Relaxed structures: Pbam Pb3O4(100) on Fd-3m Si(110)

2 cells of Pb3O4(100) on 3 of Si(110), with [001] along [1-1-2]; the film is strained by −3.3% and −4.8% in the plane and +2.4% along its normal. The learned potential PET-MAD placed the film on the substrate, for up to three pairs of terminations. DFT then relaxed up to 6 Å on each side of the interface, with the rest of the substrate held and the rest of the film rigid, and the same atoms of each slab alone.

The interface (6 H, 56 O, 42 Pb and 72 Si atoms), relaxed in r2SCAN+rVV10:
176
Lattice="3.8403 5.431 0 -7.6806 5.431 0 0 0 61.44" pbc="T T F"
H 0.008 2.223 6.809
H -5.749 4.58 6.809
H -1.909 4.58 6.809
H 1.932 4.58 6.809
H -3.832 7.654 6.809
H 0.008 7.654 6.809
Si 0.008 1.355 8.025
Si -5.753 5.451 8.024
Si -1.913 5.451 8.024
Si 1.927 5.451 8.024
Si -3.832 6.786 8.025
Si 0.008 6.786 8.025
Si -3.835 2.723 9.925
Si 0.006 2.723 9.925
Si -5.754 4.077 9.923
Si -1.914 4.077 9.923
Si 1.927 4.077 9.923
Si -3.835 8.154 9.925
Si 0.004 1.359 11.837
Si -5.758 5.435 11.838
Si -1.918 5.435 11.838
Si 1.922 5.435 11.838
Si -3.836 6.79 11.837
Si 0.004 6.79 11.837
Si -3.84 2.716 13.752
Si 0 2.716 13.752
Si -5.76 4.073 13.752
Si -1.92 4.073 13.752
Si 1.92 4.073 13.752
Si -3.84 8.146 13.752
Si 0 1.358 15.672
Si -5.76 5.431 15.672
Si -1.92 5.431 15.672
Si 1.92 5.431 15.672
Si -3.84 6.789 15.672
Si 0 6.789 15.672
Si -3.84 2.716 17.592
Si 0 2.716 17.592
Si -5.76 4.073 17.592
Si -1.92 4.073 17.592
Si 1.92 4.073 17.592
Si -3.84 8.146 17.592
Si 0 1.358 19.512
Si -5.76 5.431 19.512
Si -1.92 5.431 19.512
Si 1.92 5.431 19.512
Si -3.84 6.789 19.512
Si 0 6.789 19.512
Si -3.84 2.716 21.432
Si 0 2.716 21.432
Si -5.76 4.073 21.432
Si -1.92 4.073 21.432
Si 1.92 4.073 21.432
Si -3.84 8.146 21.432
Si 0 1.358 23.352
Si -5.76 5.431 23.352
Si -1.92 5.431 23.352
Si 1.92 5.431 23.352
Si -3.84 6.789 23.352
Si 0 6.789 23.352
Si -3.841 2.719 25.265
Si -0.009 2.706 25.32
Si -5.75 4.097 25.264
Si -1.922 4.078 25.283
Si 1.927 4.053 25.263
Si -3.817 8.166 25.259
Si -5.749 5.546 27.108
Si 0.028 6.639 27.128
Si 1.975 5.343 27.21
Si -1.993 5.428 27.21
Si -3.83 6.9 27.227
Si -0.034 1.391 27.297
Si -3.742 2.953 28.583
Si -5.649 4.19 29
Si -1.888 4.134 29.218
Si 1.887 4.104 29.232
Si -3.732 8.268 29.185
Si 0.002 2.678 29.321
O -5.364 5.069 30.345
O 1.73 5.146 30.472
O -3.336 7.453 30.538
O -0.056 1.984 30.793
Pb -3.407 5.4 31.327
Pb -7.474 5.314 31.931
Pb 0.409 5.813 32.222
Pb -5.499 8.104 32.33
Pb -1.494 3.053 32.786
O -5.863 6.154 33.313
O 2.345 6.31 33.264
O 0.507 3.867 33.369
Pb -2.164 7.985 33.377
O -4.058 8.899 33.942
O -0.067 6.353 34.879
O -2.991 6.513 34.931
O -1.913 3.497 34.975
O -5.152 3.708 35.106
Pb 1.751 5.071 35.419
Pb -5.142 5.939 35.393
Pb -1.646 5.378 36.139
Pb -0.127 2.298 36.236
Pb -3.563 2.7 36.186
Pb -3.224 8.548 36.545
O -2.032 1.606 37.15
O -0.112 4.321 37.15
O -3.296 4.529 37.246
O -1.376 7.245 37.246
O 0.546 1.808 38.438
O 2.466 4.524 38.438
O -5.873 4.32 38.539
O -3.952 7.036 38.539
Pb -1.217 3.053 39.525
Pb 0.703 5.769 39.525
Pb -3.97 5.011 39.647
Pb -7.393 5.39 39.584
Pb -2.05 7.726 39.647
Pb -5.473 8.105 39.584
O -1.233 1.025 40.634
O 0.687 3.741 40.634
O -5.729 6.254 40.731
O -3.809 8.97 40.731
O -1.889 3.542 41.924
O 0.031 6.258 41.924
O -5.071 3.745 42.02
O -3.151 6.46 42.02
Pb -0.131 2.296 43.007
Pb 1.79 5.012 43.007
Pb -3.552 2.675 43.072
Pb -1.632 5.39 43.072
Pb -5.055 5.772 43.126
Pb -3.135 8.488 43.126
O -2.032 1.606 44.12
O -0.112 4.321 44.12
O -3.296 4.529 44.215
O -1.376 7.245 44.215
O 0.546 1.808 45.407
O 2.466 4.524 45.407
O -5.873 4.32 45.508
O -3.952 7.036 45.508
Pb -1.217 3.053 46.495
Pb 0.703 5.769 46.495
Pb -3.97 5.011 46.617
Pb -7.393 5.39 46.553
Pb -2.05 7.726 46.617
Pb -5.473 8.105 46.553
O -1.233 1.025 47.603
O 0.687 3.741 47.603
O -5.729 6.254 47.701
O -3.809 8.97 47.701
O -1.889 3.542 48.893
O 0.031 6.258 48.893
O -5.071 3.745 48.989
O -3.151 6.46 48.989
Pb -0.111 2.283 50.005
Pb -3.549 2.677 50.022
Pb 1.809 4.998 50.005
Pb -1.628 5.393 50.022
Pb -5.068 5.78 50.078
Pb -3.148 8.496 50.078
O -2.034 1.605 51.077
O -0.113 4.32 51.077
O -3.3 4.536 51.176
O -1.38 7.252 51.176
O 0.537 1.819 52.415
O 2.457 4.534 52.415
O -5.878 4.322 52.451
O -3.958 7.038 52.451
Pb -1.168 3.018 53.396
Pb 0.752 5.733 53.396
Pb -3.991 5.025 53.473
Pb -2.071 7.74 53.473
Pb -7.4 5.395 53.662
Pb -5.479 8.11 53.662
O -1.309 1.082 54.504
O 0.611 3.797 54.504
O -5.648 6.193 54.623
O -3.728 8.909 54.623

The strained slab of Pbam Pb3O4(100) alone (56 O and 42 Pb atoms), relaxed in r2SCAN+rVV10:
98
Lattice="3.8403 5.431 0 -7.6806 5.431 0 0 0 38.4" pbc="T T F"
O 0.493 1.862 7.648
O 2.413 4.578 7.648
O -5.791 4.268 7.786
O -3.871 6.984 7.786
Pb -7.371 5.386 8.633
Pb -5.45 8.101 8.633
Pb -1.164 3.035 8.752
Pb 0.756 5.751 8.752
Pb -4.013 5.047 8.902
Pb -2.093 7.763 8.902
O -1.222 1.04 9.804
O 0.698 3.755 9.804
O -5.71 6.248 9.879
O -3.79 8.963 9.879
O -1.869 3.535 11.092
O 0.051 6.25 11.092
O -5.06 3.752 11.208
O -3.139 6.468 11.208
Pb -0.112 2.297 12.168
Pb -3.536 2.676 12.242
Pb 1.808 5.012 12.168
Pb -1.616 5.392 12.242
Pb -5.051 5.782 12.294
Pb -3.131 8.498 12.294
O -2.014 1.605 13.28
O -0.093 4.321 13.28
O -3.278 4.529 13.375
O -1.358 7.244 13.375
O 0.565 1.808 14.567
O 2.485 4.524 14.567
O -5.854 4.32 14.668
O -3.934 7.035 14.668
Pb -1.199 3.053 15.655
Pb -7.374 5.39 15.713
Pb 0.722 5.768 15.655
Pb -5.454 8.105 15.713
Pb -3.952 5.011 15.777
Pb -2.031 7.726 15.777
O -1.214 1.025 16.763
O 0.706 3.741 16.763
O -5.71 6.254 16.861
O -3.79 8.97 16.861
O -1.871 3.542 18.053
O -5.052 3.745 18.149
O 0.049 6.257 18.053
O -3.132 6.46 18.149
Pb -0.112 2.296 19.136
Pb 1.808 5.012 19.136
Pb -3.533 2.675 19.201
Pb -1.613 5.39 19.201
Pb -5.036 5.772 19.255
Pb -3.116 8.488 19.255
O -2.014 1.605 20.249
O -0.093 4.321 20.249
O -3.278 4.529 20.345
O -1.358 7.244 20.345
O 0.565 1.808 21.537
O 2.485 4.524 21.537
O -5.854 4.32 21.638
O -3.934 7.035 21.638
Pb -1.199 3.053 22.624
Pb 0.722 5.768 22.624
Pb -3.952 5.011 22.746
Pb -7.374 5.39 22.682
Pb -2.031 7.726 22.746
Pb -5.454 8.105 22.682
O -1.214 1.025 23.733
O 0.706 3.741 23.733
O -5.71 6.254 23.83
O -3.79 8.97 23.83
O -1.871 3.542 25.023
O 0.049 6.257 25.023
O -5.052 3.745 25.118
O -3.132 6.46 25.118
Pb -0.092 2.282 26.135
Pb 1.828 4.998 26.135
Pb -3.53 2.677 26.152
Pb -1.61 5.392 26.152
Pb -5.049 5.78 26.207
Pb -3.129 8.496 26.207
O -2.015 1.604 27.206
O -0.095 4.32 27.206
O -3.281 4.536 27.306
O -1.361 7.252 27.306
O 0.555 1.819 28.544
O 2.475 4.534 28.544
O -5.86 4.322 28.58
O -3.94 7.038 28.58
Pb -1.15 3.018 29.525
Pb 0.77 5.733 29.525
Pb -3.972 5.025 29.603
Pb -2.052 7.74 29.603
Pb -7.381 5.394 29.791
Pb -5.461 8.11 29.791
O -1.291 1.082 30.633
O 0.629 3.797 30.633
O -5.629 6.193 30.752
O -3.709 8.908 30.752
